Relaxed structures from a DFT study of these cases:
- the reaction O-H* + Ru(chd)(CO)3 → O-Ru(CO)3(chd·H)* (Ru(chd)(CO)3 = tricarbonyl(1,3-cyclohexadiene)ruthenium) at a full inhibitor layer of bis(dimethylamino)dimethylsilane (bound by SiMe2(NMe2)2 + H* → SiC4H12N* + C2H7N; 2.1 per nm²), less one molecule per cell, on amorphous SiO2 with 4.1 OH per nm²
- the reaction Ru(chd)(CO)3 → Ru(chd)(CO)2* + CO (Ru(chd)(CO)3 = tricarbonyl(1,3-cyclohexadiene)ruthenium) at a full inhibitor layer of bis(dimethylamino)dimethylsilane (bound by SiMe2(NMe2)2 + H* → SiC4H12N* + C2H7N; 2.1 per nm²), less one molecule per cell, on amorphous SiO2 with 4.1 OH per nm²
- tricarbonyl(1,3-cyclohexadiene)ruthenium adsorbed on a full inhibitor layer of bis(dimethylamino)dimethylsilane (bound by SiMe2(NMe2)2 + H* → SiC4H12N* + C2H7N; 2.1 per nm²), less one molecule per cell, on amorphous SiO2 with 4.1 OH per nm²
- the reaction [C4H12NSi]* + Ru(chd)(CO)3 → [C4H12NSi]Ru(chd)(CO)2* + CO (Ru(chd)(CO)3 = tricarbonyl(1,3-cyclohexadiene)ruthenium) at a full inhibitor layer of bis(dimethylamino)dimethylsilane (bound by SiMe2(NMe2)2 + H* → SiC4H12N* + C2H7N; 2.1 per nm²), less one molecule per cell, on amorphous SiO2 with 4.1 OH per nm²
- the reaction O-H* + Ru(chd)(CO)3 → O-Ru(CO)3(chd·H)* (Ru(chd)(CO)3 = tricarbonyl(1,3-cyclohexadiene)ruthenium) at a full inhibitor layer of bis(dimethylamino)dimethylsilane (bound by SiMe2(NMe2)2 + H* → SiC4H12N* + C2H7N; 2.1 per nm²) on amorphous SiO2 with 4.1 OH per nm²
- the reaction [C4H12NSi]* + Ru(chd)(CO)3 → [C4H12NSi]Ru(chd)(CO)2* + CO (Ru(chd)(CO)3 = tricarbonyl(1,3-cyclohexadiene)ruthenium) at a full inhibitor layer of bis(dimethylamino)dimethylsilane (bound by SiMe2(NMe2)2 + H* → SiC4H12N* + C2H7N; 2.1 per nm²) on amorphous SiO2 with 4.1 OH per nm²
- tricarbonyl(1,3-cyclohexadiene)ruthenium adsorbed on a full inhibitor layer of bis(dimethylamino)dimethylsilane (bound by SiMe2(NMe2)2 + H* → SiC4H12N* + C2H7N; 2.1 per nm²) on amorphous SiO2 with 4.1 OH per nm²
- the reaction Ru(chd)(CO)3 → Ru(chd)(CO)2* + CO (Ru(chd)(CO)3 = tricarbonyl(1,3-cyclohexadiene)ruthenium) at a full inhibitor layer of bis(dimethylamino)dimethylsilane (bound by SiMe2(NMe2)2 + H* → SiC4H12N* + C2H7N; 2.1 per nm²) on amorphous SiO2 with 4.1 OH per nm²

They can include metastable forms and reference structures, such as a clean host or a free molecule. Learned potentials proposed many of the starting structures, and made any amorphous part.

A slab (C20H53N3O62RuSi32), relaxed in r2SCAN+rVV10 with the first 34 atoms held:
171
Lattice="12.0481 0 0 -0.1842 12.0409 0 0 0 35" pbc="T T F"
H 6.495 8.504 6
H 1.397 2.37 6.221
H 5.891 4.253 6.189
H 11.44 11.547 6.236
O 0.269 11.591 6.618
O 0.771 2.226 6.933
O 8.161 3.645 7.092
H 10.633 4.226 7.212
Si 6.606 3.958 7.436
Si 6.571 8.685 7.449
Si 0.771 0.764 7.654
O 7.192 10.182 7.743
H 2.94 4.14 7.884
Si 9.444 3.98 8.027
O 5.941 2.668 8.147
O 7.549 7.546 8.092
O 5.076 8.57 8.086
O 2.237 0.405 8.21
O 6.488 5.182 8.481
O 9.145 0.083 8.704
O 11.695 0.874 8.784
O 9.067 5.368 8.81
O 3.884 10.753 8.875
O 9.703 2.679 8.951
Si 7.654 6.183 8.968
Si 7.948 10.878 9.001
Si 3.326 0.06 9.346
Si 10.2 1.178 9.301
Si 4.285 9.267 9.312
O 8.806 9.659 9.647
O 2.968 8.441 9.835
O 6.863 11.426 10.101
O 5.329 9.28 10.562
O 2.308 11.819 10.685
Si 3.004 4.294 9.335
O 2.998 5.89 9.473
O 4.472 1.164 9.661
Si 5.364 2.517 9.666
O 4.376 3.745 9.989
O 1.796 3.598 10.166
O 7.302 6.467 10.513
Si 2.849 7.024 10.581
O 6.536 2.636 10.794
O 10.354 1.103 10.904
Si 9.192 9.472 11.214
O 1.417 6.798 11.312
O 10.681 10.004 11.451
O 11.737 3.263 11.598
O 4.141 7.034 11.578
Si 1.304 3.313 11.688
O 9.008 7.963 11.737
Si 7.102 11.492 11.706
O 9.048 3.163 11.816
Si 4.982 8.398 11.914
O 7.971 0.861 12.008
Si 10.459 2.342 11.957
Si 7.605 2.429 12
Si 7.672 7.068 11.958
Si 2.008 0.294 12.133
O 8.16 10.347 12.108
O 1.985 1.927 12.229
O 0.314 11.838 12.327
O 6.412 7.949 12.525
O 1.709 4.575 12.661
Si 11.446 10.591 12.745
O 5.864 11.353 12.741
Si 1.17 6.115 12.768
O 4.001 9.256 12.863
O 7.982 5.907 13.015
O 0.334 9.362 13.222
O 2.742 11.611 13.259
O 10.751 1.768 13.433
O 11.702 6.126 13.35
O 7.046 2.722 13.496
H 4.788 5.965 13.697
O 1.929 7.158 13.777
O 10.369 11.173 13.825
Si 3.366 10.277 13.949
H 5.071 4.284 14.131
Si 1.144 8.5 14.328
H 7.894 10.215 14.35
Si 5.936 11.303 14.397
Si 10.273 0.624 14.464
C 4.723 5.246 14.515
Si 8.513 5.757 14.541
O 8.702 0.899 14.721
Si 7.376 1.828 14.843
O 9.215 4.321 14.751
H 3.665 5.152 14.768
O 9.669 6.879 14.817
Si 11.25 6.563 14.874
O 2.297 9.479 14.875
O 7.111 10.318 14.9
O 4.543 10.713 14.947
O 6.171 0.762 14.991
O 0.01 7.922 15.329
H 8.786 3.772 15.436
O 7.31 6.013 15.573
O 11.064 0.716 15.857
O 11.641 5.425 15.93
H 1.614 0.836 15.983
Si 5.731 5.802 15.961
H 5.267 8.199 15.984
O 7.528 2.771 16.133
H 10.232 9.536 16.155
H 4.179 3.323 16.307
H 2.655 11.669 16.409
H 6.801 3.438 16.458
H 1.657 3.308 16.602
C 1.923 0.12 16.746
H 2.263 6.341 16.676
C 5.196 7.399 16.727
H 8.931 10.568 16.765
H 0.015 2.763 16.885
C 9.953 10.225 16.953
N 0.698 11.171 16.966
N 5.77 4.451 17.106
H 4.174 7.382 17.107
Si 11.104 11.675 17.1
C 0.819 3.373 17.302
C 4.566 3.634 17.277
Si 0.289 5.138 17.395
H 9.638 6.432 17.446
H 5.863 7.672 17.549
H 2.03 9.631 17.467
C 1.677 6.346 17.601
H 2.178 0.68 17.662
H 9.668 4.039 17.704
H 4.813 2.732 17.845
H 3.775 4.169 17.817
H 1.318 7.363 17.753
H 9.928 9.667 17.893
C 1.144 10.129 17.876
H 0.36 9.381 18.006
H 10.926 7.433 18.146
H 1.138 2.93 18.245
H 7.264 5.388 18.259
C 10.271 6.581 18.328
C 6.386 4.756 18.403
H 2.336 6.097 18.434
N 11.068 5.369 18.625
C 10.921 0.52 18.694
H 9.923 0.968 18.688
C 10.14 4.219 18.679
H 11.649 1.306 18.896
H 6.708 3.83 18.888
H 1.404 10.513 18.873
H 10.667 3.323 18.991
H 5.69 5.272 19.074
H 9.636 6.815 19.185
H 9.361 4.426 19.414
H 10.779 11.853 19.526
H 2.232 4.083 19.641
H 0.274 2.748 20.475
C 1.749 4.306 20.586
C 0.008 7.533 20.603
O 0.025 8.69 20.622
Ru 0.007 5.663 20.736
H 2.87 6.141 20.975
C 0.645 3.554 21.103
C 2.101 5.457 21.318
C 10.421 5.52 21.65
O 9.524 5.413 22.371
C 1.266 5.692 22.472
C 0.583 3.277 22.595
H 1.259 2.448 22.84
H 11.626 2.941 22.854
H 1.401 6.646 22.973
C 0.959 4.532 23.398
H 1.827 4.338 24.039
H 0.142 4.818 24.063

A slab (C17H42N2O63RuSi31), relaxed in r2SCAN+rVV10 with the first 34 atoms held:
156
Lattice="12.0481 0 0 -0.1842 12.0409 0 0 0 30" pbc="T T F"
H 6.495 8.504 6
H 1.397 2.37 6.221
H 5.891 4.253 6.189
H 11.44 11.547 6.236
O 0.269 11.591 6.618
O 0.771 2.226 6.933
O 8.161 3.645 7.092
H 10.633 4.226 7.212
Si 6.606 3.958 7.436
Si 6.571 8.685 7.449
Si 0.771 0.764 7.654
O 7.192 10.182 7.744
H 2.94 4.14 7.884
Si 9.444 3.98 8.027
O 5.941 2.668 8.148
O 7.549 7.546 8.092
O 5.076 8.57 8.086
O 2.237 0.405 8.21
O 6.488 5.182 8.481
O 9.145 0.083 8.704
O 11.695 0.874 8.784
O 9.067 5.368 8.81
O 3.884 10.753 8.875
O 9.703 2.679 8.951
Si 7.654 6.183 8.968
Si 7.948 10.878 9.001
Si 3.326 0.06 9.346
Si 10.2 1.178 9.301
Si 4.285 9.267 9.312
O 8.806 9.659 9.647
O 2.968 8.441 9.835
O 6.863 11.426 10.101
O 5.329 9.28 10.562
O 2.308 11.819 10.685
Si 3.021 4.296 9.331
O 3.011 5.891 9.471
O 4.472 1.164 9.661
Si 5.366 2.513 9.663
O 4.391 3.748 9.991
O 1.814 3.584 10.148
O 7.314 6.458 10.521
Si 2.848 7.024 10.579
O 6.556 2.618 10.774
O 10.341 1.078 10.899
Si 9.188 9.484 11.224
O 1.404 6.797 11.286
O 11.74 3.26 11.534
O 10.655 10.039 11.53
O 4.131 7.033 11.585
Si 1.31 3.31 11.665
O 9.009 7.969 11.733
Si 7.091 11.49 11.706
O 9.06 3.162 11.829
Si 10.483 2.327 11.917
Si 4.967 8.401 11.918
O 7.969 0.854 12.039
Si 7.599 2.418 11.996
Si 7.663 7.091 11.962
Si 2.003 0.283 12.141
O 8.143 10.346 12.109
O 1.966 1.92 12.22
O 0.316 11.818 12.366
O 6.406 7.973 12.515
O 1.704 4.578 12.631
Si 1.17 6.123 12.75
O 5.842 11.353 12.721
Si 11.401 10.624 12.843
O 3.978 9.259 12.86
O 7.963 5.968 13.06
O 2.744 11.612 13.27
O 10.754 1.821 13.405
O 11.713 6.115 13.36
O 0.224 9.366 13.369
O 7.058 2.779 13.474
H 9.311 3.87 13.571
O 1.935 7.185 13.732
O 10.351 11.272 13.917
Si 3.365 10.276 13.963
Si 1.135 8.475 14.373
H 7.984 10.368 14.411
Si 5.95 11.32 14.376
Si 10.306 0.749 14.54
O 9.298 4.221 14.471
Si 8.579 5.674 14.529
O 8.745 1.083 14.833
O 6.213 0.779 14.94
Si 7.35 1.927 14.863
Si 11.301 6.467 14.923
O 9.713 6.779 14.925
O 2.279 9.492 14.892
O 7.139 10.345 14.873
O 4.566 10.711 14.934
H 4.731 6.447 15.027
H 1.377 2.787 15.13
H 5.484 8.039 15.132
H 2.467 4.152 15.401
O 0.089 7.794 15.412
O 7.446 5.623 15.661
C 5.115 7.197 15.724
O 11.225 0.877 15.838
C 1.812 3.432 15.897
O 11.651 5.247 15.889
H 7.275 3.817 16.055
O 7.155 2.858 16.154
H 11.263 1.754 16.335
H 4.283 7.559 16.332
H 2.437 2.812 16.542
Si 6.52 6.529 16.739
H 7.848 8.591 16.699
Si 0.483 4.278 16.872
H 9.655 4.096 17.05
H 4.13 5.068 16.983
H 2.229 11.814 16.976
H 4.103 1.681 17.068
H 5.113 9.514 17.252
C 7.667 7.809 17.439
H 6.65 11.207 17.432
C 4.297 0.728 17.543
N 11.43 3.042 17.455
C 3.18 11.709 17.488
H 4.977 3.642 17.606
H 8.635 7.378 17.703
C 10.076 3.461 17.827
C 4.738 4.696 17.808
H 9.431 2.582 17.923
H 1.793 6.108 17.88
N 5.941 5.49 17.959
H 0.971 1.874 18.219
C 4.97 10.051 18.195
C 1.136 5.322 18.261
H 7.249 8.281 18.33
C 3.543 10.553 18.252
C 5.974 11.208 18.296
C 5.445 0.5 18.363
H 2.782 9.785 18.352
H 6.082 1.363 18.535
C 12.011 2.186 18.498
H 11.407 1.283 18.615
H 4.135 4.736 18.72
H 10.059 4.001 18.783
H 0.316 5.81 18.793
H 7.128 3.978 18.852
H 1.705 4.737 18.986
C 6.785 5.007 19.036
H 5.127 9.325 18.997
H 7.662 5.643 19.156
H 6.61 11.094 19.177
H 0.015 2.692 19.472
Ru 3.584 0.289 19.582
H 6.235 5.009 19.985
C 1.611 11.941 20.126
C 3.468 2.088 20.214
O 0.544 11.668 20.443
O 3.377 3.162 20.613
C 4.326 11.542 21.053
O 4.933 11.032 21.88

A slab (C17H42N2O63RuSi31), relaxed in r2SCAN+rVV10 with the first 34 atoms held:
156
Lattice="12.0481 0 0 -0.1842 12.0409 0 0 0 30" pbc="T T F"
H 6.495 8.504 6
H 1.397 2.37 6.221
H 5.891 4.253 6.189
H 11.44 11.547 6.236
O 0.269 11.591 6.618
O 0.771 2.226 6.933
O 8.161 3.645 7.092
H 10.633 4.226 7.212
Si 6.606 3.958 7.436
Si 6.571 8.685 7.449
Si 0.771 0.764 7.654
O 7.192 10.182 7.744
H 2.94 4.14 7.884
Si 9.444 3.98 8.027
O 5.941 2.668 8.148
O 7.549 7.546 8.092
O 5.076 8.57 8.086
O 2.237 0.405 8.21
O 6.488 5.182 8.481
O 9.145 0.083 8.704
O 11.695 0.874 8.784
O 9.067 5.368 8.81
O 3.884 10.753 8.875
O 9.703 2.679 8.951
Si 7.654 6.183 8.968
Si 7.948 10.878 9.001
Si 3.326 0.06 9.346
Si 10.2 1.178 9.301
Si 4.285 9.267 9.312
O 8.806 9.659 9.647
O 2.968 8.441 9.835
O 6.863 11.426 10.101
O 5.329 9.28 10.562
O 2.308 11.819 10.685
Si 3.018 4.294 9.331
O 2.992 5.888 9.477
O 4.471 1.166 9.661
Si 5.366 2.514 9.664
O 4.392 3.752 9.989
O 1.815 3.573 10.144
O 7.313 6.46 10.521
Si 2.842 7.026 10.583
O 6.553 2.618 10.78
O 10.343 1.081 10.899
Si 9.193 9.483 11.222
O 1.401 6.809 11.302
O 11.74 3.265 11.531
O 10.662 10.037 11.523
O 4.133 7.028 11.58
Si 1.311 3.308 11.662
O 9.013 7.967 11.73
Si 7.096 11.486 11.707
O 9.059 3.165 11.83
Si 10.483 2.332 11.915
Si 4.969 8.396 11.915
O 7.973 0.852 12.037
Si 7.601 2.415 11.999
Si 7.665 7.092 11.96
Si 2.01 0.285 12.143
O 8.15 10.344 12.106
O 1.968 1.921 12.222
O 0.323 11.819 12.372
O 6.406 7.971 12.516
O 1.706 4.58 12.622
O 5.856 11.344 12.733
Si 1.173 6.122 12.762
Si 11.405 10.624 12.836
O 3.98 9.247 12.861
O 7.963 5.967 13.057
O 2.764 11.605 13.251
O 10.758 1.829 13.403
O 11.724 6.103 13.396
O 0.231 9.364 13.359
O 7.07 2.768 13.482
H 9.315 3.884 13.601
O 1.94 7.185 13.744
O 10.35 11.269 13.908
Si 3.378 10.277 13.955
Si 1.14 8.483 14.369
Si 5.969 11.305 14.389
Si 10.327 0.748 14.535
O 9.297 4.249 14.496
Si 8.573 5.701 14.533
H 8.02 10.394 14.48
O 8.768 1.081 14.846
Si 7.368 1.918 14.872
Si 11.288 6.494 14.943
O 9.703 6.818 14.91
O 2.286 9.501 14.889
O 7.151 10.324 14.89
O 4.583 10.687 14.936
O 6.236 0.763 14.955
H 1.763 3.253 15.087
H 4.614 6.493 15.355
O 0.092 7.818 15.417
H 5.415 8.065 15.385
H 2.504 4.814 15.462
O 7.433 5.668 15.66
O 11.275 0.855 15.813
O 3.148 0.988 15.92
C 2.036 3.927 15.901
H 7.267 3.826 16.026
O 11.589 5.305 15.965
C 5.099 7.223 16.008
O 7.173 2.868 16.149
H 11.44 1.741 16.256
H 2.797 3.429 16.501
H 4.356 7.595 16.717
Si 6.593 6.509 16.847
H 7.867 8.61 16.787
C 3.63 0.625 16.894
Si 0.566 4.431 16.9
H 9.796 3.85 17.089
H 3.048 9.649 17.184
N 11.704 3.015 17.398
H 4.159 5.164 17.43
C 7.764 7.793 17.505
H 5.023 3.643 17.733
H 8.763 7.384 17.677
C 10.319 3.243 17.828
H 9.794 2.287 17.904
H 1.396 2 18.034
H 1.566 6.381 18.028
O 7.244 0.492 18.076
C 4.889 4.679 18.077
N 6.138 5.415 18.075
C 6.121 0.321 18.219
C 3.194 9.987 18.202
H 1.344 11.061 18.344
H 11.925 1.199 18.438
C 0.37 2.172 18.366
C 1.051 5.475 18.361
H 7.408 8.213 18.449
H 5.269 9.335 18.375
Ru 4.088 11.961 18.55
H 7.369 3.804 18.693
H 10.265 3.739 18.807
H 0.177 5.787 18.937
C 4.432 9.818 18.865
C 2.233 10.787 18.905
C 7.121 4.836 18.974
H 1.726 4.939 19.033
H 8.041 5.422 18.968
H 4.471 4.642 19.091
H 0.399 2.62 19.368
C 3.828 1.388 19.677
H 6.739 4.823 20.003
C 4.529 10.473 20.139
O 3.516 2.24 20.382
C 2.027 10.57 20.389
H 1.381 9.696 20.535
H 5.515 10.491 20.593
H 1.487 11.423 20.805
C 3.37 10.374 21.109
H 3.401 9.395 21.602
H 3.498 11.118 21.897

A slab (C17H42N2O63RuSi31), relaxed in r2SCAN+rVV10 with the first 34 atoms held:
156
Lattice="12.0481 0 0 -0.1842 12.0409 0 0 0 30" pbc="T T F"
H 6.495 8.504 6
H 1.397 2.37 6.221
H 5.891 4.253 6.189
H 11.44 11.547 6.236
O 0.269 11.591 6.618
O 0.771 2.226 6.933
O 8.161 3.645 7.092
H 10.633 4.226 7.212
Si 6.606 3.958 7.436
Si 6.571 8.685 7.449
Si 0.771 0.764 7.654
O 7.192 10.182 7.744
H 2.94 4.14 7.884
Si 9.444 3.98 8.027
O 5.941 2.668 8.148
O 7.549 7.546 8.092
O 5.076 8.57 8.086
O 2.237 0.405 8.21
O 6.488 5.182 8.481
O 9.145 0.083 8.704
O 11.695 0.874 8.784
O 9.067 5.368 8.81
O 3.884 10.753 8.875
O 9.703 2.679 8.951
Si 7.654 6.183 8.968
Si 7.948 10.878 9.001
Si 3.326 0.06 9.346
Si 10.2 1.178 9.301
Si 4.285 9.267 9.312
O 8.806 9.659 9.647
O 2.968 8.441 9.835
O 6.863 11.426 10.101
O 5.329 9.28 10.562
O 2.308 11.819 10.685
Si 3.021 4.296 9.331
O 3.011 5.891 9.469
O 4.472 1.164 9.661
Si 5.366 2.513 9.663
O 4.391 3.748 9.991
O 1.815 3.585 10.149
O 7.314 6.458 10.522
Si 2.849 7.023 10.578
O 6.557 2.618 10.773
O 10.341 1.079 10.899
Si 9.188 9.484 11.224
O 1.405 6.795 11.286
O 11.741 3.261 11.535
O 10.655 10.039 11.532
O 4.132 7.032 11.584
Si 1.311 3.31 11.666
O 9.009 7.97 11.733
Si 7.091 11.491 11.706
O 9.06 3.163 11.828
Si 10.483 2.328 11.917
Si 4.967 8.4 11.918
O 7.969 0.855 12.04
Si 7.599 2.419 11.996
Si 7.664 7.091 11.962
Si 2.003 0.282 12.141
O 8.143 10.346 12.108
O 1.966 1.919 12.22
O 0.316 11.817 12.368
O 6.406 7.972 12.515
O 1.706 4.577 12.632
Si 1.172 6.122 12.75
O 5.842 11.354 12.72
Si 11.398 10.626 12.845
O 3.979 9.258 12.859
O 7.966 5.968 13.06
O 2.744 11.611 13.269
O 10.752 1.824 13.405
O 11.715 6.113 13.36
O 0.22 9.368 13.375
O 7.056 2.782 13.472
H 9.31 3.867 13.576
O 1.935 7.186 13.73
O 10.346 11.276 13.917
Si 3.366 10.275 13.962
Si 1.135 8.475 14.374
H 7.985 10.375 14.409
Si 5.95 11.324 14.375
Si 10.303 0.752 14.541
O 9.292 4.218 14.477
Si 8.579 5.674 14.53
O 8.742 1.09 14.835
O 6.21 0.783 14.937
Si 7.347 1.933 14.863
Si 11.304 6.463 14.924
O 9.717 6.775 14.925
O 2.28 9.492 14.893
O 7.141 10.352 14.874
O 4.568 10.712 14.932
H 1.401 2.797 15.139
H 4.718 6.523 15.109
H 5.542 8.082 15.152
H 2.494 4.154 15.443
O 0.092 7.79 15.414
O 7.444 5.632 15.661
O 11.222 0.878 15.839
C 5.158 7.27 15.775
C 1.826 3.433 15.92
O 11.656 5.24 15.886
H 7.264 3.824 16.053
O 7.144 2.865 16.152
H 11.263 1.754 16.336
H 4.365 7.681 16.403
H 2.434 2.803 16.572
H 7.959 8.583 16.686
Si 6.566 6.564 16.759
Si 0.484 4.278 16.88
H 2.374 11.82 16.94
H 4.175 1.75 17.07
H 9.659 4.102 17.056
H 4.137 5.175 17.069
H 5.336 9.624 17.267
C 7.762 7.812 17.434
C 4.393 0.803 17.548
N 11.431 3.04 17.459
H 6.799 11.379 17.47
C 3.317 11.75 17.471
H 4.951 3.726 17.684
H 8.72 7.352 17.689
C 10.077 3.46 17.83
H 9.429 2.583 17.919
C 4.754 4.79 17.881
H 1.768 6.126 17.887
N 5.986 5.544 17.994
H 0.965 1.861 18.22
C 5.154 10.157 18.206
C 3.709 10.605 18.238
C 1.126 5.328 18.269
H 7.371 8.303 18.326
H 2.975 9.808 18.319
C 6.113 11.35 18.327
C 5.532 0.614 18.39
C 12.009 2.182 18.502
H 11.398 1.284 18.622
H 6.133 1.498 18.578
H 10.059 3.994 18.79
H 4.176 4.857 18.809
H 0.3 5.802 18.807
H 7.147 4.006 18.876
H 1.708 4.75 18.989
H 5.323 9.438 19.011
C 6.838 5.046 19.058
H 7.738 5.657 19.15
H 6.741 11.256 19.215
H 0.019 2.69 19.474
Ru 3.658 0.329 19.571
H 6.312 5.075 20.018
C 1.689 11.914 20.074
C 3.467 2.12 20.207
O 0.625 11.595 20.36
O 3.338 3.19 20.607
C 4.398 11.609 21.058
O 5.004 11.121 21.898

A slab (C8H34N2O60Si31), relaxed in r2SCAN+rVV10 with the first 34 atoms held:
135
Lattice="12.0481 0 0 -0.1842 12.0409 0 0 0 27.5" pbc="T T F"
H 6.495 8.504 6
H 1.397 2.37 6.221
H 5.891 4.253 6.189
H 11.44 11.547 6.235
O 0.269 11.591 6.618
O 0.771 2.226 6.933
O 8.161 3.645 7.092
H 10.633 4.226 7.212
Si 6.606 3.958 7.436
Si 6.571 8.685 7.449
Si 0.771 0.764 7.654
O 7.192 10.182 7.743
H 2.94 4.14 7.884
Si 9.444 3.98 8.027
O 5.941 2.668 8.148
O 7.549 7.546 8.092
O 5.076 8.57 8.086
O 2.237 0.405 8.21
O 6.488 5.182 8.481
O 9.145 0.083 8.704
O 11.695 0.874 8.784
O 9.067 5.368 8.81
O 3.884 10.753 8.875
O 9.703 2.679 8.951
Si 7.654 6.183 8.968
Si 7.948 10.878 9
Si 3.326 0.06 9.347
Si 10.2 1.178 9.301
Si 4.285 9.267 9.312
O 8.806 9.659 9.647
O 2.968 8.441 9.835
O 6.863 11.426 10.101
O 5.329 9.28 10.562
O 2.308 11.819 10.685
Si 3.022 4.295 9.33
O 3.017 5.889 9.471
O 4.473 1.163 9.661
Si 5.367 2.512 9.663
O 4.392 3.746 9.992
O 1.814 3.583 10.145
O 7.315 6.456 10.523
Si 2.85 7.024 10.577
O 6.557 2.618 10.776
O 10.341 1.078 10.899
Si 9.188 9.484 11.222
O 1.402 6.797 11.277
O 11.738 3.261 11.529
O 10.657 10.036 11.523
O 4.129 7.036 11.588
Si 1.308 3.308 11.661
O 9.01 7.97 11.732
Si 7.088 11.489 11.708
O 9.06 3.16 11.835
Si 10.484 2.326 11.917
Si 4.968 8.403 11.921
O 7.971 0.852 12.036
Si 7.599 2.415 11.998
Si 7.665 7.091 11.962
Si 2.004 0.282 12.141
O 8.141 10.343 12.109
O 1.962 1.919 12.218
O 0.317 11.812 12.363
O 6.406 7.97 12.516
O 1.699 4.579 12.625
Si 1.166 6.123 12.739
O 5.844 11.357 12.729
Si 11.403 10.618 12.836
O 3.99 9.262 12.87
O 7.973 5.972 13.063
O 11.706 6.122 13.345
O 2.745 11.611 13.267
O 10.764 1.819 13.404
O 0.222 9.357 13.365
O 7.059 2.773 13.477
H 9.302 3.864 13.579
O 1.933 7.179 13.725
O 10.35 11.264 13.906
Si 3.367 10.28 13.969
Si 1.137 8.471 14.368
H 7.959 10.336 14.371
Si 5.947 11.321 14.388
Si 10.312 0.738 14.531
O 9.296 4.221 14.477
Si 8.58 5.676 14.534
O 8.753 1.077 14.823
Si 7.36 1.921 14.865
Si 11.311 6.458 14.914
O 9.724 6.765 14.946
O 2.278 9.489 14.887
O 7.137 10.34 14.873
O 4.558 10.725 14.948
O 6.221 0.777 14.955
H 1.482 2.822 15.064
H 4.572 6.413 15.215
H 5.431 7.951 15.151
H 2.531 4.217 15.324
O 0.094 7.786 15.409
O 7.437 5.636 15.657
O 11.234 0.852 15.828
C 1.912 3.472 15.83
C 5.065 7.172 15.826
O 11.69 5.224 15.856
H 7.293 3.817 16.043
O 7.195 2.859 16.155
H 11.328 1.732 16.302
H 2.576 2.865 16.448
H 4.321 7.631 16.48
H 7.821 8.566 16.674
Si 0.569 4.28 16.818
Si 6.515 6.5 16.767
H 9.75 4.026 17.032
H 4.137 5.005 17.147
N 11.555 3.021 17.425
C 7.615 7.826 17.45
H 5.068 3.564 17.592
C 10.195 3.406 17.809
H 1.842 6.151 17.806
H 8.575 7.437 17.795
H 9.574 2.512 17.915
C 4.825 4.594 17.885
N 6.013 5.42 17.991
H 1.127 1.885 18.161
C 1.212 5.348 18.197
H 7.134 8.343 18.282
C 0.116 2.172 18.455
H 11.581 1.255 18.567
H 0.385 5.815 18.737
H 7.276 3.902 18.76
H 10.173 3.952 18.763
H 4.301 4.56 18.848
H 1.807 4.781 18.916
C 6.94 4.922 18.99
H 7.818 5.565 19.055
H 0.161 2.674 19.43
H 6.466 4.903 19.979
